Relaxed structures from a DFT study of interstitial O near the interface of amorphous Al2O3 on amorphous InGa3Zn2O8

They can include metastable forms and reference structures, such as a clean host or a free molecule. Learned potentials proposed many of the starting structures, and made any amorphous part.

A periodic cell (Al104Ga60In20O317Zn40), relaxed in HSE06:
541
Lattice="11 11 0 -11 11 0 0 0 25.3497" pbc="T T T"
Ga -2.656 14.682 0.018
Ga -2.615 3.962 0.216
O -3.132 9.363 0.205
O 7.878 9.352 0.217
O 0.302 9.928 0.244
In 2.515 14.888 0.291
O 0.29 20.935 0.298
In 2.589 3.956 0.412
O -1.926 16.413 0.623
O -5.39 7.181 0.689
O 5.663 7.197 0.71
Zn -3.503 11.287 0.683
Zn 7.499 11.283 0.689
Zn -7.402 11.723 0.658
Zn 3.588 11.733 0.667
Ga -1.401 9.11 0.9
Ga 5.524 16.223 0.932
Ga 3.497 7.311 0.967
Ga -5.252 16.277 1.04
Ga 3.468 18.336 0.968
Ga -1.417 20.109 0.95
O -2.041 5.515 1.135
O 3.802 5.466 1.108
O 3.666 16.457 1.083
In -0.011 6.208 1.229
O 1.538 7.712 1.153
O -5.181 14.209 1.193
O 5.774 14.188 1.173
O 1.551 18.783 1.2
In 0.059 17.259 1.272
O -2.007 2.883 1.591
Zn -0.052 2.908 1.639
O -2.045 13.903 1.567
Zn -0.109 13.96 1.603
O -3.002 16.493 1.602
O 0.348 1.015 1.75
O -7.691 10.169 1.743
O 0.312 12.069 1.665
O -8.027 13.337 1.668
O 2.946 13.365 1.654
O 3.27 10.193 1.754
Zn 1.45 9.679 1.85
Zn -9.538 9.78 1.894
O -2.022 10.558 2.117
O 8.964 10.542 2.167
O -4.718 11.374 2.201
O 6.257 11.387 2.188
O 0.743 4.51 2.346
O -1.122 7.822 2.306
O 0.572 15.556 2.417
O -1.136 18.773 2.367
Ga -4.96 13.119 2.619
Ga 6.031 13.134 2.61
O -7.051 7.837 2.735
O 3.901 7.869 2.741
O -5.032 5.512 2.769
Zn -2.68 6.43 2.759
O -5.112 16.568 2.923
O -3.752 8.008 3.085
Ga -0.699 11.428 3.067
Ga 10.269 11.424 3.131
Zn -2.554 14.92 3.112
O 7.163 8.125 3.216
Zn -2.647 17.672 3.195
Zn -2.309 3.681 3.277
Ga -5.381 7.29 3.305
Ga 5.553 7.34 3.371
Ga -8.191 13.046 3.45
Ga 2.791 13.076 3.434
Ga -7.136 9.911 3.453
O 0.366 9.867 3.541
In -3.708 10.014 3.463
Ga 3.798 9.951 3.474
In 7.221 10.118 3.538
O 0.377 20.886 3.595
O 4.632 13.566 3.849
O 0.925 6.761 3.889
Ga -0.303 8.122 3.945
O -3.707 13.524 3.905
O 7.274 13.46 3.929
O -6.358 13.56 3.862
Zn -6.32 15.584 3.942
Zn 4.748 15.601 3.904
O 0.972 17.784 3.901
Ga -0.239 19.143 3.985
Ga 1.231 4.852 4.09
O -8.133 11.386 4.132
O 2.803 11.426 4.14
Ga 1.225 15.867 4.107
O -1.015 1.87 4.288
O -2.323 5.252 4.302
Zn 2.773 7.188 4.294
O -0.951 12.766 4.318
Zn 2.834 18.161 4.283
O -5.575 9.772 4.389
O 5.344 9.854 4.44
O -2.305 16.271 4.436
O 1.752 2.987 4.575
O 1.739 14.012 4.568
O 3.049 5.256 4.715
O 3.087 16.239 4.67
O -8.04 8.947 4.999
O 2.884 8.98 5.014
O -2.445 10.692 4.966
O 8.606 10.717 4.984
O -5.871 7.226 5.132
Zn -9.386 10.375 5.13
Zn 1.519 10.407 5.1
O 5.032 7.291 5.182
Ga -2.687 12.566 5.153
Ga 8.286 12.557 5.228
O -0.984 8.056 5.619
Ga -5.558 13.485 5.58
Ga 5.439 13.477 5.563
O 5.884 15.276 5.617
O -1.005 19.048 5.621
O -5.135 15.281 5.666
O 0.493 4.718 5.829
Zn -0.297 13.914 5.83
O 0.505 15.726 5.85
Zn -0.32 2.931 5.881
Ga -6.387 8.86 5.954
Ga 4.515 8.91 5.993
O -4.365 12.208 6.091
O 6.609 12.183 6.108
In -3.214 4.998 6.205
In -3.226 15.952 6.303
Zn 4.777 5.899 6.422
Zn 4.786 16.878 6.413
O -2.268 2.88 6.515
In 2.414 3.893 6.531
O -2.246 13.867 6.489
In 2.413 14.886 6.534
Zn -0.277 6.371 6.578
Zn -0.292 17.358 6.604
In -1.897 9.608 6.696
In 9.097 9.599 6.723
O 0.538 10.325 6.704
O -6.993 13.456 6.749
O 4.02 13.465 6.748
O 0.584 21.314 6.704
O -6.473 10.455 6.972
O 4.494 10.48 7.032
O -3.923 9.2 7.227
O 7.079 9.216 7.261
Ga -4.702 10.849 7.326
Ga 6.273 10.846 7.371
O 0.942 2.495 7.459
O -1.834 5.749 7.464
O 1.299 7.094 7.485
O 0.947 13.482 7.455
O -1.838 16.769 7.519
O 1.305 18.084 7.48
O -4.707 6.029 7.651
O 3.61 16.11 7.738
O -4.727 17.062 7.664
O 3.607 5.113 7.755
O -6.784 8.058 7.759
O 4.171 8.088 7.818
Ga 0.83 8.785 7.784
Zn -9.51 11.624 7.779
Zn 1.486 11.607 7.795
Ga 0.85 19.775 7.794
O -2.143 11.271 8.095
O 8.881 11.289 8.104
O -0.912 8.871 8.482
Ga -6.566 12.934 8.453
Ga 4.429 12.941 8.456
In -2.967 13.212 8.457
In 8.034 13.23 8.505
O -0.897 19.857 8.475
Ga -7.138 9.794 8.649
Zn 2.843 6.724 8.714
Ga 3.833 9.814 8.715
O -4.886 12.165 8.682
O 6.114 12.184 8.701
Zn 2.864 17.724 8.693
In -4.828 7.845 8.771
In 6.148 7.856 8.796
O -8.957 9.529 8.919
O 1.995 9.588 8.908
O -7.854 11.742 8.884
O 3.136 11.773 8.93
Ga -5.586 15.855 8.931
Ga 5.439 15.854 8.946
O -3.9 15.002 8.97
O -3.886 4.009 9.062
Ga 0.364 2.755 9.233
Zn -2.228 5.144 9.233
Ga 0.35 13.757 9.22
Zn -2.226 16.118 9.265
O -1.354 3.235 9.547
O -1.379 14.222 9.529
O -5.545 9.696 9.64
O 0.263 0.89 9.717
O 5.454 9.719 9.665
O 0.237 11.9 9.726
O -6.516 14.31 9.66
O 4.481 14.322 9.656
Ga -1.412 10.942 9.794
Ga 9.597 10.966 9.813
O 1.597 14.968 9.844
O 1.599 3.966 9.864
Ga -1.512 7.923 9.928
Ga -1.529 18.927 9.918
O -6.148 6.317 9.965
O 4.854 6.308 9.983
O -3.231 7.331 9.974
O -3.249 18.351 9.994
O -0.955 6.246 10.381
Zn -9.061 11.053 10.369
Zn 1.903 11.086 10.4
O -0.975 17.255 10.406
O 2.075 6.928 10.637
Zn -4.718 11.238 10.555
Zn 6.295 11.259 10.571
O -2.796 12.002 10.576
O 8.213 12.032 10.578
O 2.09 17.934 10.626
Ga 3.077 3.356 10.841
Ga 3.073 14.365 10.833
O -1.205 9.484 11.002
O -1.212 20.488 10.994
In 0.712 5.41 11.206
In 0.725 16.43 11.165
O 2.961 9.811 11.343
O -8.018 9.803 11.352
O -8.55 12.753 11.525
O 2.445 12.78 11.558
In -1.842 2.61 11.693
Zn -3.151 6.316 11.744
In -1.865 13.573 11.674
Ga 4.456 6.358 11.785
Zn -3.141 17.315 11.753
Ga 4.452 17.37 11.77
Ga 2.201 8.28 11.91
Ga 2.205 19.284 11.909
O -0.04 14.549 11.985
O 3.566 15.675 12.047
O -0.02 3.557 12.066
O -2.809 4.454 12.149
O 3.57 4.665 12.055
O -5.671 12.014 12.075
O 5.33 12.022 12.082
O -2.799 15.442 12.154
O -4.913 6.91 12.42
O 6.093 6.888 12.441
Zn -7.314 11.146 12.547
Zn 3.698 11.14 12.542
O -0.699 1.07 12.82
Ga 1.081 1.531 12.806
Ga -1.136 20.1 12.846
Ga -1.136 9.099 12.856
O -0.679 12.102 12.855
Ga 1.104 12.554 12.857
O 3.51 7.47 12.985
O -2.488 7.842 12.97
O 0.639 8.329 13.01
O 3.501 18.46 12.984
O -2.49 18.842 12.975
O 0.635 19.317 12.999
O 0.662 5.65 13.309
O 0.628 16.639 13.282
Ga -4.797 12.842 13.422
Ga 6.202 12.855 13.428
O -9.025 11.053 13.523
O 2.005 11.079 13.546
Ga -4.244 8.239 13.552
Ga 6.754 8.23 13.558
O -2.955 13.101 13.627
O 8.043 13.102 13.624
O -4.994 14.65 13.7
O 6.006 14.662 13.698
Al 0.058 15.051 13.696
Al -3.164 4.088 13.838
Al 0.145 4.061 13.828
O -4.412 10.032 13.797
O 6.57 10.021 13.797
Zn -6.865 15.128 13.782
Al -3.169 15.076 13.845
Zn 4.135 15.143 13.777
O 1.368 2.8 14.046
O 1.301 13.872 14.088
Al 0.727 7.065 14.292
Al 0.718 18.046 14.274
O -1.269 10.025 14.441
O 9.731 10.019 14.435
O -1.454 4.02 14.598
Ga -1.534 11.944 14.6
Ga 9.456 11.94 14.579
O -1.443 15.028 14.611
O -3.48 5.604 14.8
Al -7.239 7.491 14.83
Al 3.769 7.497 14.833
O -3.482 16.589 14.813
O 4.229 5.701 15.027
O 4.234 16.704 15.027
O -5.2 7.609 15.099
O 5.803 7.602 15.114
O -7.6 9.295 15.086
O 3.415 9.299 15.103
O -5.457 12.35 15.13
O 5.535 12.35 15.13
Al -8.967 10.461 15.156
Al 2.058 10.477 15.177
O 2.121 6.804 15.278
O -0.642 7.284 15.342
Al -4.49 10.836 15.332
Al 6.495 10.831 15.33
O 2.111 17.776 15.26
O -0.648 18.269 15.327
O 3.331 3.426 15.513
O 3.326 14.432 15.51
Al -5.095 5.787 15.632
Al -5.1 16.783 15.644
Al -2.204 6.493 15.74
Al -2.204 17.482 15.749
Al 1.504 2.508 15.82
O -0.429 1.903 15.875
O 0.861 4.289 15.909
Al 2.564 5.124 15.862
Al -1.014 8.998 15.945
O -2.899 11.37 15.923
O 8.09 11.368 15.91
O -0.425 12.908 15.902
Al 1.481 13.52 15.861
Al 2.584 16.126 15.889
Al -1.012 19.982 15.927
O 0.715 9.661 16.042
O -8.68 11.948 16.045
O 0.709 20.634 16.046
O -2.695 8.217 16.091
O 2.334 11.973 16.053
O 0.887 15.282 16.141
O -2.687 19.21 16.104
Al -6.166 13.693 16.171
Al 4.829 13.697 16.174
Al -1.131 3.561 16.381
Al -1.107 14.573 16.411
O -5.219 9.797 16.526
O 5.785 9.79 16.534
O -5.135 15.12 16.502
O 5.869 15.122 16.486
Al -4.365 8.208 16.739
Al -6.886 9.356 16.727
Al 6.644 8.207 16.754
Al 4.12 9.346 16.752
O -1.945 5.177 16.931
O -1.936 16.18 16.948
O -2.829 2.863 16.959
O -6.892 7.645 16.991
O 4.109 7.633 17.014
O -2.824 13.87 16.952
O -4.243 6.369 17.177
O -4.235 17.364 17.188
Al -3.608 4.412 17.36
Al -3.6 15.413 17.367
Al -2.935 12.213 17.486
Al 8.057 12.2 17.477
O 2.665 5.293 17.606
O -8.054 10.183 17.626
O 2.951 10.2 17.626
O -6.616 12.921 17.648
O 2.719 16.321 17.624
O 4.409 12.942 17.669
O 1.633 2.559 17.768
Al 1.203 9.624 17.775
O 1.637 13.531 17.816
Al 1.201 20.603 17.781
Al -8.244 12.009 17.906
Al 2.78 12.027 17.923
Al 2.936 6.966 18.14
O -0.72 9.12 18.106
O -0.706 20.101 18.136
O -0.581 3.471 18.194
O 1.486 7.957 18.223
O -0.606 14.462 18.245
Al 1.277 15.35 18.238
Al 2.969 17.986 18.157
Al 1.272 4.333 18.314
O -4.366 11.611 18.331
O 6.641 11.598 18.34
O 1.497 18.946 18.263
Al 0.022 1.802 18.526
O -4.055 8.527 18.463
O 6.944 8.523 18.481
O -1.535 11.824 18.492
O 9.466 11.812 18.472
O 0.216 5.734 18.576
O -10.01 11.207 18.575
O 0.986 11.201 18.604
Al 0.031 12.809 18.568
O 0.216 16.727 18.621
Al -1.436 5.061 18.948
Al -3.647 6.829 18.929
Al -0.153 7.437 18.947
Al -3.651 17.824 18.945
Al -1.428 16.052 18.99
Al -0.15 18.427 18.996
O -3.384 4.773 19.078
O -1.904 6.865 19.077
O -3.392 15.751 19.095
O -1.911 17.849 19.119
Al -5.793 12.521 19.185
Al 5.247 12.535 19.211
Al -1.435 10.256 19.344
Al 9.57 10.252 19.344
Al -4.527 10.043 19.381
Al 6.484 10.042 19.418
O -6.187 9.337 19.616
O 4.812 9.347 19.625
O -7.521 11.907 19.655
O 3.51 11.917 19.663
O 3.546 6.794 19.765
O 3.603 17.805 19.768
O 2.014 15.25 20.009
O 1.96 4.247 20.052
O -4.919 6.43 20.094
O 6.042 6.416 20.074
O -4.984 13.88 20.108
O 6.087 13.892 20.124
O 0.564 1.893 20.239
O -2.936 10.087 20.214
O 8.083 10.082 20.228
O 0.579 12.892 20.282
Al 1.09 11.14 20.484
Al -9.91 11.15 20.471
Al -4.796 15.673 20.491
Al 6.262 15.688 20.515
Al -5.985 7.826 20.619
Al 5.002 7.821 20.609
O -8.81 9.732 20.585
O 2.203 9.728 20.583
O -5.225 11.42 20.601
O 5.824 11.447 20.628
O -1.116 4.704 20.673
O 0.291 7.493 20.664
Al -7.125 10.439 20.672
Al 3.879 10.451 20.67
O -1.139 15.713 20.745
O 0.271 18.473 20.72
Al 3.024 5.487 20.8
O -0.46 10.322 20.777
Al 3.067 16.483 20.776
O -0.454 21.32 20.774
Al 1.383 3.036 21.227
Al 1.474 14.046 21.197
O 4.448 4.587 21.366
Al -4.398 12.762 21.443
O 4.49 15.583 21.36
Al 0.14 5.831 21.523
Al 1.833 8.138 21.52
O 6.366 8.592 21.537
Al 6.697 12.801 21.467
Al 1.834 19.146 21.537
O -4.642 8.591 21.571
Al 0.206 16.794 21.587
O -2.7 13.231 21.842
O 1.898 6.243 21.917
O 3.699 8.191 21.866
O -7.291 8.252 21.867
Al 7.735 9.541 21.885
Al -3.287 9.563 21.873
O 1.972 17.279 21.894
O -3.709 4.866 22.028
O 8.365 13.334 21.979
Al -2.145 14.989 22.003
O -3.731 15.825 21.981
Al -2.021 4.208 22.146
O -8.238 13.439 22.217
O 2.833 13.41 22.191
O -9.897 11.399 22.265
O 1.126 11.366 22.278
O 0.502 3.981 22.39
O 0.677 15.044 22.362
O -6.991 10.943 22.483
O 4.019 10.906 22.48
Al -0.263 10.161 22.586
Al -6.793 14.366 22.622
Al 4.258 14.361 22.616
Al -0.27 21.166 22.587
O -1.802 9.056 22.71
O -1.782 20.01 22.716
O -1.111 6.044 22.762
O -3.811 11.083 22.832
O 7.225 11.073 22.841
O -5.304 13.427 22.814
O 5.741 13.425 22.83
O 0.923 8.807 23.025
Al -8.432 11.827 23.03
Al 2.596 11.822 23.021
O -0.849 17.002 23
O 0.926 19.836 23.052
Al -4.335 5.77 23.426
O -5.898 6.411 23.395
O 5.131 6.404 23.39
Al -2.459 12.327 23.391
Al -4.319 16.731 23.405
Al -1.657 7.477 23.541
Al -6.697 7.925 23.463
Al 4.324 7.911 23.461
Al -5.535 10.816 23.522
Al 5.488 10.801 23.504
Al 8.535 12.335 23.46
Al -1.595 18.445 23.593
O -1.671 14.612 23.728
O -0.96 11.48 23.832
O -1.664 3.797 23.943
O 10.039 11.459 23.863
O -3.329 7.113 24.02
Al 0.038 15.179 23.967
O -3.299 18.078 23.987
Al 0.105 3.973 24.067
O 5.51 9.133 24.104
O -5.526 9.154 24.13
O -6.919 14.448 24.377
O 4.133 14.474 24.371
O -8.02 8.035 24.628
O 3.004 8.031 24.628
O -8.84 11.569 24.688
O 2.16 11.659 24.681
Al -5.263 13.639 24.741
Al 5.79 13.58 24.747
O -4.307 15.483 24.72
O -4.294 4.591 24.819
Al 1.156 8.396 24.768
O -3.395 12.89 24.809
Al 1.157 19.437 24.798
O -5.79 11.879 24.91
O 5.187 11.851 24.892
O 7.595 12.889 24.86
O 0.996 5.15 25.015
O -0.642 7.722 24.979
Al -4.34 8.187 25.041
Al 6.695 8.167 25.02
O 0.519 13.721 25.002
O 0.991 16.224 25.034
O 0.547 2.594 25.062
O -0.639 18.766 25.056
Al 0.446 0.769 25.214
Al 0.44 11.84 25.171
